Relaxed point defects in TmCuW2O8 (P2/c)

Each is one defect in a periodic cell, named by the atoms that it adds and removes. Nearby atoms may have rearranged, and its site needn't be the most stable one. Unless it was free, the lattice is the bulk crystal's, which may come from another functional.

One interstitial Ga atom (Cu8GaO64Tm8W16, charge +3), loosely relaxed in r2SCAN:
97
Lattice="0.5577 5.8457 9.8354 -0.5577 5.8457 -9.8354 -9.9564 5.8457 0.0703" pbc="T T T"
Tm -1.867 7.105 -7.324
Ga -9.123 11.244 -7.324
O -0.778 5.199 -6.279
O -5.726 11.001 -6.228
O -2.955 9.155 -6.138
O -8.259 12.435 -6.118
O -3.442 6.517 -5.977
O -0.554 8.098 -5.919
O -7.981 9.394 -5.908
O -5.608 8.151 -5.832
W -1.517 4.017 -5.047
W -6.394 9.875 -5.017
W -8.92 13.599 -4.765
W -4.012 7.707 -4.745
O -4.819 9.453 -3.966
O -2.446 8.176 -3.862
O -9.866 9.45 -3.908
O -2.145 5.137 -3.806
O -7.05 10.967 -3.751
O -7.462 8.282 -3.681
O -9.617 12.435 -3.591
O -4.763 6.645 -3.512
Cu -1.313 7.046 -2.526
Tm -3.862 4.845 -2.435
Tm -8.756 10.614 -2.42
Tm -3.87 10.693 -2.439
Cu -6.323 12.988 -2.427
Cu -6.402 7.055 -2.334
O -2.958 6.651 -1.359
O -3.051 12.518 -1.357
O -7.958 12.466 -1.328
O -8.065 6.592 -1.213
O -0.249 8.318 -1.205
O -0.289 2.394 -1.101
O -0.508 5.099 -1.134
O -5.568 5.153 -1.059
O -0.688 10.998 -1.135
O -2.841 3.637 -0.963
O -5.27 8.188 -1.013
O -5.546 10.861 -1.016
O -7.834 9.377 -0.86
O -2.903 9.464 -0.912
O -7.798 15.306 -0.906
W -8.713 13.626 -0.194
W -3.704 7.72 -0.129
W -3.762 13.637 -0.145
W -8.757 7.759 -0.04
W -1.23 4.005 0.093
W -1.327 9.895 0.135
W -6.201 4.027 0.177
W -6.226 9.766 0.226
O -2.171 2.337 0.902
O -7.165 8.103 1.043
O -2.1 8.166 0.952
O -7.142 14.047 1.042
O -4.707 3.522 1.133
O -4.274 6.539 1.112
O -4.397 12.514 1.101
O -9.372 12.607 1.137
O -9.684 15.283 1.086
O -9.714 9.276 1.181
O -1.92 5.118 1.323
O -9.424 6.601 1.313
O -4.766 9.174 1.261
O -6.946 5.206 1.407
O -6.946 10.919 1.41
O -1.999 11.01 1.354
Cu -3.56 4.612 2.44
Tm -1.127 6.884 2.463
Tm -5.861 7.103 2.454
Cu -8.563 10.414 2.52
Cu -3.611 10.465 2.513
Tm -6.054 12.738 2.5
Cu -8.578 14.768 2.518
O -0.229 5.068 3.554
O -5.254 10.97 3.641
O -7.406 9.267 3.847
O -2.458 9.366 3.833
O -2.776 6.664 3.865
O -0.025 8.189 3.915
O -7.761 12.573 3.893
O -4.991 8.186 4.057
W -0.943 3.91 4.738
W -5.935 9.847 4.866
W -3.401 7.792 5.112
W -8.404 13.607 5.221
O -9.286 9.373 5.887
O -4.321 9.484 5.924
O -1.63 5.002 5.975
O -1.857 8.321 6.03
O -6.87 8.225 6.057
O -6.664 10.929 6.098
O -4.125 6.675 6.32
O -9.169 12.455 6.357
Cu -0.836 7.117 7.409
Tm -8.375 10.609 7.453
O -4.742 8.336 8.769

One interstitial Ga atom (Cu8GaO64Tm8W16, charge +1), loosely relaxed in r2SCAN:
97
Lattice="0.5577 5.8457 9.8354 -0.5577 5.8457 -9.8354 -9.9564 5.8457 0.0703" pbc="T T T"
Tm -1.851 7.063 -7.313
Ga -9.124 11.075 -7.315
O -0.901 5.242 -6.181
O -5.707 10.991 -6.223
O -2.943 9.15 -6.142
O -8.242 12.457 -6.112
O -3.453 6.505 -5.991
O -0.549 8.108 -5.935
O -5.583 8.138 -5.814
O -7.909 9.327 -5.821
W -1.543 4.015 -5.001
W -6.357 9.861 -4.991
W -8.919 13.579 -4.791
W -3.991 7.68 -4.73
O -2.414 8.15 -3.878
O -9.854 9.45 -3.889
O -4.779 9.412 -3.932
O -2.13 5.142 -3.705
O -7.015 10.938 -3.704
O -7.456 8.217 -3.607
O -9.58 12.396 -3.61
O -4.734 6.596 -3.518
Cu -1.319 6.937 -2.563
Cu -6.331 12.96 -2.452
Tm -3.876 4.767 -2.431
Tm -8.746 10.607 -2.405
Tm -3.872 10.709 -2.443
Cu -6.405 6.945 -2.303
O -2.991 6.601 -1.36
O -0.262 8.221 -1.278
O -7.927 12.465 -1.32
O -3.037 12.508 -1.339
O -5.616 5.171 -1.169
O -8.11 6.556 -1.193
O -0.727 10.961 -1.197
O -0.28 2.423 -1.09
O -0.487 5.123 -1.12
O -2.801 3.633 -0.954
O -5.302 8.168 -1.002
O -2.946 9.421 -0.959
O -5.53 10.856 -1.01
O -7.82 15.297 -0.931
O -7.824 9.389 -0.847
W -3.727 7.694 -0.151
W -8.735 13.642 -0.224
W -3.743 13.653 -0.139
W -8.757 7.742 -0.008
W -6.176 4.029 0.132
W -1.199 4.013 0.104
W -1.375 9.889 0.103
W -6.23 9.77 0.23
O -2.151 2.338 0.918
O -2.129 8.158 0.928
O -7.136 14.092 1.039
O -9.766 15.227 0.979
O -4.671 3.532 1.097
O -4.264 6.528 1.119
O -7.165 8.112 1.058
O -4.422 12.543 1.098
O -9.688 9.308 1.194
O -9.345 12.625 1.154
O -1.897 5.131 1.332
O -6.832 5.248 1.312
O -9.441 6.624 1.314
O -4.77 9.173 1.256
O -2.029 11.014 1.338
O -6.934 10.944 1.407
Cu -3.532 4.607 2.448
Tm -5.878 7.053 2.441
Tm -1.123 6.927 2.455
Cu -8.564 10.442 2.519
Cu -3.626 10.451 2.521
Tm -6.068 12.771 2.506
Cu -8.587 14.564 2.495
O -0.242 5.097 3.557
O -5.267 10.973 3.625
O -7.429 9.296 3.833
O -2.475 9.338 3.847
O -2.763 6.661 3.861
O -0.013 8.224 3.913
O -7.762 12.558 3.912
O -5.009 8.175 4.034
W -0.934 3.913 4.73
W -5.958 9.846 4.848
W -3.417 7.793 5.095
W -8.382 13.621 5.242
O -9.291 9.387 5.875
O -4.347 9.472 5.899
O -1.646 4.993 5.966
O -6.876 8.246 6.045
O -1.917 8.317 6.081
O -6.669 10.942 6.082
O -4.141 6.663 6.3
O -9.199 12.467 6.357
Cu -0.833 7.105 7.432
Tm -8.377 10.617 7.433
O -4.672 8.356 8.699

One interstitial Ga atom (Cu8GaO64Tm8W16, charge +2, atomic moments summing to 1 μB), loosely relaxed in r2SCAN:
97
Lattice="0.5577 5.8457 9.8354 -0.5577 5.8457 -9.8354 -9.9564 5.8457 0.0703" pbc="T T T"
Tm -1.866 7.079 -7.32
Ga -9.126 11.183 -7.324
O -0.837 5.221 -6.239
O -5.714 10.99 -6.228
O -2.95 9.146 -6.144
O -8.254 12.439 -6.122
O -3.454 6.509 -5.983
O -0.555 8.095 -5.927
O -7.951 9.363 -5.872
O -5.602 8.138 -5.824
W -1.532 4.017 -5.029
W -6.38 9.863 -5.008
W -8.92 13.584 -4.78
W -4.008 7.691 -4.736
O -4.8 9.431 -3.953
O -2.436 8.16 -3.87
O -9.861 9.448 -3.9
O -2.138 5.143 -3.758
O -7.033 10.952 -3.732
O -7.462 8.251 -3.647
O -9.598 12.411 -3.601
O -4.754 6.616 -3.514
Cu -1.317 6.972 -2.552
Tm -3.87 4.8 -2.435
Tm -8.747 10.603 -2.415
Tm -3.865 10.692 -2.44
Cu -6.324 12.972 -2.445
Cu -6.403 6.971 -2.311
O -2.97 6.62 -1.363
O -3.046 12.509 -1.351
O -7.942 12.461 -1.328
O -8.091 6.567 -1.205
O -0.255 8.272 -1.232
O -0.701 10.971 -1.154
O -0.285 2.401 -1.098
O -0.495 5.104 -1.131
O -5.599 5.167 -1.119
O -2.82 3.632 -0.962
O -5.282 8.17 -1.009
O -5.536 10.848 -1.015
O -7.828 9.374 -0.855
O -2.92 9.436 -0.93
O -7.812 15.299 -0.915
W -8.718 13.625 -0.206
W -3.711 7.7 -0.142
W -3.756 13.642 -0.147
W -8.759 7.745 -0.026
W -1.214 4.003 0.095
W -1.344 9.878 0.127
W -6.191 4.03 0.153
W -6.225 9.758 0.225
O -2.163 2.333 0.906
O -2.112 8.149 0.942
O -7.165 8.098 1.047
O -7.139 14.059 1.037
O -4.692 3.525 1.112
O -4.266 6.524 1.111
O -4.412 12.526 1.094
O -9.356 12.6 1.139
O -9.721 15.241 1.056
O -9.703 9.282 1.185
O -1.905 5.119 1.326
O -9.432 6.604 1.318
O -4.769 9.16 1.26
O -2.015 10.999 1.349
O -6.895 5.226 1.365
O -6.939 10.921 1.406
Cu -3.545 4.61 2.44
Tm -5.865 7.073 2.444
Tm -1.114 6.899 2.459
Cu -8.562 10.42 2.517
Cu -3.619 10.453 2.52
Tm -6.062 12.744 2.5
Cu -8.57 14.703 2.515
O -0.231 5.073 3.553
O -5.261 10.963 3.632
O -7.417 9.272 3.838
O -2.468 9.35 3.838
O -2.763 6.659 3.862
O -0.021 8.201 3.917
O -7.766 12.572 3.897
O -4.999 8.172 4.046
W -0.94 3.905 4.732
W -5.948 9.84 4.858
W -3.406 7.786 5.102
W -8.399 13.611 5.233
O -9.289 9.371 5.879
O -4.337 9.472 5.911
O -1.634 4.992 5.97
O -6.873 8.229 6.049
O -1.888 8.32 6.055
O -6.67 10.93 6.089
O -4.128 6.662 6.308
O -9.183 12.455 6.357
Cu -0.836 7.114 7.418
Tm -8.38 10.603 7.444
O -4.708 8.348 8.728

One interstitial Ga atom (Cu8GaO64Tm8W16, charge +3), relaxed in HSE06:
97
Lattice="0.5577 5.8457 9.8354 -0.5577 5.8457 -9.8354 -9.9564 5.8457 0.0703" pbc="T T T"
Tm -1.874 7.114 -7.329
Ga -9.123 11.278 -7.327
O -0.754 5.176 -6.295
O -5.763 11.026 -6.199
O -2.937 9.143 -6.132
O -8.268 12.448 -6.131
O -3.45 6.547 -5.984
O -0.551 8.097 -5.917
O -7.994 9.424 -5.892
O -5.617 8.165 -5.826
W -1.514 4.018 -5.063
W -6.409 9.879 -5.019
W -8.919 13.597 -4.771
W -4.018 7.716 -4.75
O -4.825 9.452 -3.979
O -2.463 8.187 -3.88
O -9.886 9.442 -3.907
O -2.154 5.127 -3.839
O -7.489 8.309 -3.692
O -7.041 10.95 -3.741
O -9.577 12.411 -3.627
O -4.733 6.634 -3.538
Cu -1.309 7.078 -2.521
Tm -3.862 4.849 -2.437
Tm -8.751 10.598 -2.423
Tm -3.867 10.681 -2.438
Cu -6.32 13.004 -2.416
Cu -6.41 7.08 -2.34
O -2.991 6.64 -1.334
O -8 12.439 -1.298
O -3.09 12.507 -1.338
O -8.108 6.566 -1.175
O -0.223 8.342 -1.189
O -0.283 2.39 -1.079
O -0.506 5.06 -1.141
O -0.693 10.975 -1.139
O -2.839 3.632 -0.961
O -5.564 5.14 -1.03
O -5.254 8.198 -0.995
O -5.543 10.831 -1.016
O -7.833 9.36 -0.851
O -2.896 9.46 -0.899
O -7.781 15.296 -0.903
W -8.704 13.628 -0.186
W -3.7 7.727 -0.123
W -3.766 13.642 -0.147
W -8.759 7.759 -0.035
W -1.234 4 0.09
W -1.313 9.894 0.14
W -6.204 4.026 0.19
W -6.224 9.758 0.224
O -2.182 2.348 0.897
O -2.096 8.177 0.948
O -7.169 8.101 1.039
O -7.131 14.034 1.019
O -4.724 3.517 1.13
O -4.267 6.563 1.117
O -4.397 12.538 1.097
O -9.379 12.637 1.138
O -9.673 15.304 1.079
O -9.734 9.252 1.172
O -1.885 5.139 1.293
O -9.416 6.616 1.326
O -4.783 9.159 1.254
O -1.963 11.033 1.325
O -6.97 5.181 1.42
O -6.91 10.931 1.383
Cu -3.549 4.593 2.461
Tm -1.127 6.889 2.465
Tm -5.855 7.111 2.458
Cu -8.562 10.394 2.519
Cu -3.616 10.442 2.499
Tm -6.05 12.738 2.498
Cu -8.573 14.783 2.519
O -0.262 5.081 3.579
O -5.286 10.987 3.671
O -2.438 9.357 3.832
O -2.774 6.685 3.868
O -0.034 8.179 3.939
O -7.385 9.241 3.854
O -7.752 12.61 3.893
O -4.979 8.193 4.06
W -0.941 3.904 4.738
W -5.931 9.841 4.868
W -3.399 7.794 5.112
W -8.414 13.612 5.217
O -9.285 9.357 5.876
O -4.325 9.477 5.92
O -1.629 4.974 5.975
O -6.878 8.221 6.034
O -1.869 8.347 6.007
O -6.666 10.891 6.103
O -4.084 6.662 6.3
O -9.13 12.431 6.33
Cu -0.844 7.14 7.393
Tm -8.38 10.593 7.457
O -4.734 8.359 8.789

One interstitial Ga atom (Cu8GaO64Tm8W16, charge +2, atomic moments summing to 1 μB), loosely relaxed in HSE06:
97
Lattice="0.5577 5.8457 9.8354 -0.5577 5.8457 -9.8354 -9.9564 5.8457 0.0703" pbc="T T T"
Tm -1.873 7.087 -7.319
Ga -9.124 11.209 -7.324
O -0.843 5.21 -6.236
O -5.753 11.012 -6.195
O -2.93 9.131 -6.134
O -8.265 12.458 -6.138
O -3.457 6.528 -5.985
O -0.551 8.097 -5.925
O -7.949 9.373 -5.851
O -5.597 8.151 -5.815
W -1.532 4.015 -5.037
W -6.385 9.864 -5.003
W -8.919 13.587 -4.788
W -4.006 7.696 -4.738
O -4.802 9.426 -3.957
O -2.445 8.17 -3.886
O -9.876 9.441 -3.903
O -2.144 5.122 -3.774
O -7.486 8.266 -3.652
O -7.027 10.929 -3.72
O -9.558 12.392 -3.64
O -4.719 6.604 -3.537
Cu -1.312 6.996 -2.551
Tm -3.869 4.794 -2.436
Tm -8.746 10.591 -2.415
Tm -3.865 10.687 -2.44
Cu -6.322 12.991 -2.433
Cu -6.411 6.995 -2.313
O -3.007 6.609 -1.341
O -7.98 12.437 -1.299
O -3.078 12.495 -1.328
O -8.13 6.548 -1.165
O -0.231 8.286 -1.228
O -0.705 10.945 -1.165
O -0.276 2.401 -1.076
O -5.59 5.143 -1.103
O -0.496 5.07 -1.131
O -2.816 3.624 -0.954
O -5.274 8.181 -0.993
O -5.532 10.825 -1.013
O -2.918 9.431 -0.925
O -7.797 15.291 -0.911
O -7.83 9.361 -0.844
W -8.716 13.628 -0.202
W -3.714 7.704 -0.14
W -3.754 13.642 -0.142
W -8.76 7.748 -0.018
W -1.219 4.002 0.098
W -1.338 9.877 0.121
W -6.19 4.026 0.16
W -6.225 9.756 0.224
O -2.168 2.339 0.905
O -2.118 8.16 0.933
O -7.17 8.101 1.045
O -7.136 14.057 1.02
O -9.723 15.246 1.033
O -4.704 3.511 1.107
O -4.262 6.542 1.112
O -4.41 12.544 1.098
O -9.365 12.625 1.138
O -9.718 9.266 1.176
O -1.875 5.142 1.3
O -9.42 6.623 1.334
O -4.789 9.145 1.25
O -1.976 11.02 1.316
O -6.886 5.216 1.359
O -6.901 10.938 1.381
Tm -5.858 7.082 2.443
Cu -3.54 4.587 2.457
Tm -1.116 6.909 2.46
Cu -8.562 10.409 2.517
Cu -3.62 10.43 2.504
Tm -6.06 12.754 2.501
Cu -8.569 14.726 2.513
O -0.269 5.089 3.577
O -5.292 10.985 3.658
O -7.401 9.256 3.847
O -2.455 9.338 3.843
O -2.764 6.679 3.86
O -0.025 8.202 3.934
O -7.759 12.6 3.896
O -4.994 8.179 4.048
W -0.939 3.903 4.732
W -5.944 9.839 4.855
W -3.409 7.786 5.099
W -8.403 13.617 5.228
O -9.287 9.359 5.868
O -4.343 9.464 5.905
O -1.638 4.967 5.969
O -6.883 8.23 6.028
O -1.906 8.338 6.037
O -6.67 10.898 6.088
O -4.094 6.646 6.286
O -9.146 12.432 6.328
Cu -0.84 7.135 7.405
Tm -8.381 10.592 7.444
O -4.692 8.362 8.747

One interstitial Ga atom (Cu8GaO64Tm8W16, charge +1), relaxed in HSE06:
97
Lattice="0.5577 5.8457 9.8354 -0.5577 5.8457 -9.8354 -9.9564 5.8457 0.0703" pbc="T T T"
Tm -1.855 7.073 -7.312
Ga -9.122 11.081 -7.315
O -0.935 5.238 -6.16
O -5.744 11.013 -6.19
O -2.923 9.132 -6.132
O -8.239 12.493 -6.113
O -3.457 6.525 -5.991
O -0.544 8.111 -5.928
O -5.574 8.149 -5.807
O -7.898 9.331 -5.797
W -1.546 4.007 -5.002
W -6.357 9.861 -4.985
W -8.916 13.586 -4.793
W -3.988 7.684 -4.731
O -2.424 8.162 -3.894
O -9.865 9.442 -3.892
O -4.778 9.407 -3.936
O -2.138 5.114 -3.714
O -7.005 10.913 -3.69
O -7.479 8.23 -3.611
O -9.54 12.383 -3.641
O -4.7 6.586 -3.54
Cu -1.319 6.955 -2.566
Tm -3.876 4.76 -2.432
Tm -8.746 10.599 -2.408
Tm -3.869 10.704 -2.442
Cu -6.33 12.983 -2.442
Cu -6.41 6.964 -2.301
O -3.029 6.591 -1.337
O -0.239 8.236 -1.276
O -7.962 12.442 -1.291
O -3.069 12.491 -1.316
O -5.608 5.143 -1.161
O -8.149 6.542 -1.162
O -0.736 10.933 -1.208
O -0.272 2.432 -1.075
O -0.49 5.095 -1.122
O -5.295 8.177 -0.985
O -2.945 9.415 -0.952
O -5.523 10.832 -1.008
O -2.798 3.625 -0.948
O -7.807 15.289 -0.928
O -7.824 9.384 -0.837
W -8.733 13.643 -0.223
W -3.731 7.699 -0.147
W -3.739 13.65 -0.134
W -8.761 7.748 -0.006
W -6.174 4.02 0.132
W -1.204 4.013 0.102
W -1.371 9.887 0.099
W -6.23 9.77 0.228
O -2.155 2.345 0.915
O -2.137 8.168 0.92
O -7.133 14.087 1.017
O -9.772 15.226 0.957
O -4.68 3.514 1.087
O -4.259 6.548 1.121
O -7.171 8.115 1.051
O -9.361 12.638 1.139
O -4.42 12.56 1.1
O -4.79 9.156 1.246
O -9.703 9.299 1.179
O -6.796 5.244 1.29
O -1.868 5.154 1.304
O -9.442 6.659 1.316
O -1.989 11.033 1.307
O -6.895 10.962 1.382
Tm -5.874 7.064 2.44
Cu -3.531 4.585 2.46
Tm -1.121 6.936 2.454
Cu -8.563 10.434 2.518
Cu -3.624 10.43 2.51
Tm -6.068 12.782 2.508
Cu -8.585 14.553 2.5
O -0.279 5.113 3.579
O -5.296 10.996 3.652
O -7.413 9.287 3.846
O -2.763 6.681 3.859
O -0.019 8.222 3.936
O -2.468 9.324 3.857
O -7.756 12.582 3.914
O -5.006 8.183 4.037
W -0.933 3.914 4.731
W -5.955 9.849 4.848
W -3.422 7.791 5.091
W -8.385 13.625 5.24
O -9.291 9.383 5.864
O -4.353 9.463 5.894
O -1.651 4.969 5.964
O -6.884 8.258 6.03
O -1.937 8.331 6.066
O -6.669 10.918 6.081
O -4.108 6.645 6.278
O -9.162 12.445 6.326
Cu -0.834 7.127 7.422
Tm -8.377 10.608 7.436
O -4.653 8.368 8.714
